Relaxed crystal structures

Co2GeO5 (C2/m), relaxed in r2SCAN+U:
{"group": "C2/m", "cell": {"a": 5.08, "b": 2.931, "c": 11.781, "beta": 97.45}, "sites": [["Co", "4i", 0.1842, 0, 0.6167], ["Ge", "2a", 0, 0, 0], ["O", "2d", 0, 0.5, 0.5], ["O", "4i", 0.1043, 0, 0.3147], ["O", "4i", 0.3573, 0, 0.0798]]}

Co2GeO5 (P-1), relaxed in r2SCAN+U:
{"group": "P-1", "cell": {"a": 7.203, "b": 8.017, "c": 5.623, "alpha": 90.45, "beta": 100.92, "gamma": 106.14}, "sites": [["Co", "2i", 0.3101, 0.7026, 0.453], ["Co", "2i", 0.2979, 0.6996, 0.9502], ["Co", "2i", 0.1016, 0.3935, 0.6436], ["Co", "2i", 0.1019, 0.9067, 0.1575], ["Ge", "2i", 0.2984, 0.0613, 0.708], ["Ge", "2i", 0.2959, 0.3346, 0.1892], ["O", "2i", 0.0959, 0.1425, 0.1318], ["O", "2i", 0.1123, 0.6766, 0.1742], ["O", "2i", 0.2884, 0.4612, 0.9355], ["O", "2i", 0.2935, 0.9335, 0.9605], ["O", "2i", 0.0981, 0.1539, 0.6561], ["O", "2i", 0.1136, 0.6309, 0.6388], ["O", "2i", 0.2918, 0.4582, 0.4472], ["O", "2i", 0.2966, 0.9384, 0.4479], ["O", "2i", 0.5087, 0.2598, 0.2456], ["O", "2i", 0.5088, 0.2466, 0.759]]}

Co2GeO5 (C2/c), relaxed in r2SCAN+U:
{"group": "C2/c", "cell": {"a": 9.274, "b": 4.879, "c": 6.887, "beta": 111.9}, "sites": [["Ge", "4a", 0, 0, 0], ["Co", "8f", 0.3797, 0.0095, 0.7907], ["O", "4e", 0, 0.803, 0.25], ["O", "8f", 0.9161, 0.3396, 0.0539], ["O", "8f", 0.3129, 0.3473, 0.8519]]}

Co2GeO5 (Pnnm), relaxed in r2SCAN+U:
{"group": "Pnnm", "cell": {"a": 8.023, "b": 7.958, "c": 5.801}, "sites": [["Co", "4e", 0, 0, 0.2497], ["Co", "4g", 0.3776, 0.1407, 0.5], ["Ge", "4g", 0.2465, 0.2391, 0], ["O", "4g", 0.4252, 0.3659, 0.5], ["O", "4g", 0.4346, 0.3527, 0], ["O", "4g", 0.1012, 0.4031, 0], ["O", "8h", 0.2178, 0.1193, 0.249]]}

Co2GeO5 (Pnma), relaxed in r2SCAN+U:
{"group": "Pbnm", "cell": {"a": 7.824, "b": 7.633, "c": 6.018}, "sites": [["Co", "4a", 0, 0, 0], ["Co", "4c", 0.1516, 0.3627, 0.25], ["Ge", "4c", 0.1641, 0.321, 0.75], ["O", "4c", 0.3753, 0.4016, 0.75], ["O", "4c", 0.3795, 0.4053, 0.25], ["O", "4c", 0.4665, 0.0054, 0.75], ["O", "8d", 0.1426, 0.2037, 0.5005]]}

Co2GeO5 (C2/m), relaxed in r2SCAN+U:
{"group": "C2/m", "cell": {"a": 9.37, "b": 2.798, "c": 6.94, "beta": 121.49}, "sites": [["Ge", "2a", 0, 0, 0], ["Co", "4i", 0.0952, 0.5, 0.4077], ["O", "4i", 0.0789, 0.5, 0.8984], ["O", "4i", 0.1828, 0, 0.3168], ["O", "2c", 0, 0, 0.5]]}

Co2GeO5 (C2/c), relaxed in r2SCAN+U:
{"group": "C2/c", "cell": {"a": 11.966, "b": 4.68, "c": 5.124, "beta": 102.17}, "sites": [["Ge", "4c", 0.25, 0.25, 0], ["Co", "8f", 0.442, 0.2457, 0.4263], ["O", "8f", 0.2963, 0.0834, 0.3341], ["O", "8f", 0.4047, 0.5975, 0.5755], ["O", "4e", 0.5, 0.0538, 0.75]]}

Co2GeO5 (C2/c), relaxed in r2SCAN+U:
{"group": "C2/c", "cell": {"a": 58.719, "b": 4.672, "c": 5.144, "beta": 93.03}, "sites": [["Ge", "4c", 0.25, 0.25, 0], ["Ge", "8f", 0.2904, 0.2508, 0.3286], ["Ge", "8f", 0.3306, 0.2409, 0.6613], ["Co", "8f", 0.3695, 0.2449, 0.0093], ["Co", "8f", 0.3925, 0.2512, 0.6121], ["Co", "8f", 0.4288, 0.7494, 0.4795], ["Co", "8f", 0.452, 0.7497, 0.0811], ["Co", "8f", 0.4884, 0.2498, 0.9492], ["O", "8f", 0.2616, 0.0746, 0.3052], ["O", "8f", 0.2788, 0.4265, 0.0234], ["O", "8f", 0.3015, 0.0769, 0.6365], ["O", "8f", 0.3197, 0.4245, 0.354], ["O", "8f", 0.3407, 0.0836, 0.9756], ["O", "8f", 0.3615, 0.5974, 0.1743], ["O", "8f", 0.3814, 0.0549, 0.3107], ["O", "8f", 0.399, 0.5975, 0.4523], ["O", "8f", 0.4223, 0.1003, 0.6386], ["O", "8f", 0.4404, 0.5561, 0.7804], ["O", "8f", 0.4585, 0.0994, 0.922], ["O", "8f", 0.4819, 0.5997, 0.1082], ["O", "4e", 0.5, 0.0562, 0.25]]}

Co2GeO5 (R32), relaxed in r2SCAN+U:
{"group": "R32", "cell": {"a": 4.79, "c": 26.486}, "sites": [["Co", "6c", 0, 0, 0.2043], ["Co", "6c", 0, 0, 0.4547], ["Ge", "6c", 0, 0, 0.0647], ["O", "3a", 0, 0, 0], ["O", "9e", 0.688, 0, 0.5], ["O", "18f", 0.0125, 0.3586, 0.9151]]}

Co2GeO5 (C2), no spin, relaxed in r2SCAN+U:
{"group": "C2", "cell": {"a": 8.338, "b": 4.804, "c": 43.219, "beta": 92.52}, "sites": [["Co", "4c", 0.0066, 0.0004, 0.029], ["Co", "4c", 0.6714, 0.0004, 0.0205], ["Co", "4c", 0.6847, 0.0004, 0.0786], ["Co", "4c", 0.3494, 0.0004, 0.0701], ["Co", "4c", 0.3627, 0.0004, 0.1282], ["Co", "4c", 0.0275, 0.0004, 0.1196], ["Co", "4c", 0.0407, 0.0005, 0.1777], ["Co", "4c", 0.7054, 0.0005, 0.169], ["Co", "4c", 0.7185, 0, 0.2258], ["Co", "4c", 0.3841, 0, 0.2213], ["Ge", "4c", 0.0598, 0.0003, 0.2608], ["Ge", "4c", 0.085, 0.8561, 0.3356], ["Ge", "4c", 0.7623, 0.8542, 0.3629], ["Ge", "4c", 0.8029, 0.8591, 0.4358], ["Ge", "4c", 0.4815, 0.8593, 0.4635], ["O", "2a", 0, 0.3025, 0], ["O", "4c", 0.1509, 0.8496, 0], ["O", "4c", 0.678, 0.6984, 0.0496], ["O", "4c", 0.8289, 0.1512, 0.0496], ["O", "4c", 0.5272, 0.1513, 0.0496], ["O", "4c", 0.3561, 0.3023, 0.0991], ["O", "4c", 0.5068, 0.8496, 0.0991], ["O", "4c", 0.2053, 0.8498, 0.0991], ["O", "4c", 0.0348, 0.6987, 0.1486], ["O", "4c", 0.1844, 0.1522, 0.1486], ["O", "4c", 0.883, 0.15, 0.1486], ["O", "4c", 0.7151, 0.3073, 0.1983], ["O", "4c", 0.8639, 0.8424, 0.1982], ["O", "4c", 0.5573, 0.8518, 0.1983], ["O", "4c", 0.3854, 0.6844, 0.2479], ["O", "4c", 0.5507, 0.1493, 0.2484], ["O", "4c", 0.2352, 0.1649, 0.248], ["O", "4c", 0.0666, 0.0315, 0.3006], ["O", "4c", 0.9223, 0.6664, 0.3484], ["O", "4c", 0.1088, 0.1106, 0.3644], ["O", "4c", 0.2391, 0.6142, 0.3348], ["O", "4c", 0.784, 0.0104, 0.3992], ["O", "4c", 0.6423, 0.67, 0.4497], ["O", "4c", 0.8246, 0.1215, 0.4636], ["O", "4c", 0.9598, 0.6213, 0.4356], ["O", "2b", 0, 0.5115, 0.5]]}

Co2GeO5 (P21/c), relaxed in r2SCAN+U:
{"group": "P2_1/c", "cell": {"a": 23.468, "b": 4.674, "c": 5.143, "beta": 90.49}, "sites": [["Co", "4e", 0.0455, 0.0002, 0.1748], ["Co", "4e", 0.1035, 0.0008, 0.7647], ["Co", "4e", 0.1943, 0.0011, 0.1143], ["Co", "4e", 0.252, 0.505, 0.2052], ["Ge", "4e", 0.3492, 0.5089, 0.5333], ["Ge", "4e", 0.4495, 0.0016, 0.3458], ["O", "4e", 0.0293, 0.6505, 0.3371], ["O", "4e", 0.0744, 0.1939, 0.4697], ["O", "4e", 0.1197, 0.6498, 0.6025], ["O", "4e", 0.1781, 0.1525, 0.7769], ["O", "4e", 0.2221, 0.695, 0.9102], ["O", "4e", 0.2721, 0.1527, 0.0359], ["O", "4e", 0.3238, 0.6666, 0.2242], ["O", "4e", 0.3764, 0.1743, 0.3354], ["O", "4e", 0.4218, 0.6727, 0.5435], ["O", "4e", 0.4783, 0.1746, 0.646]]}
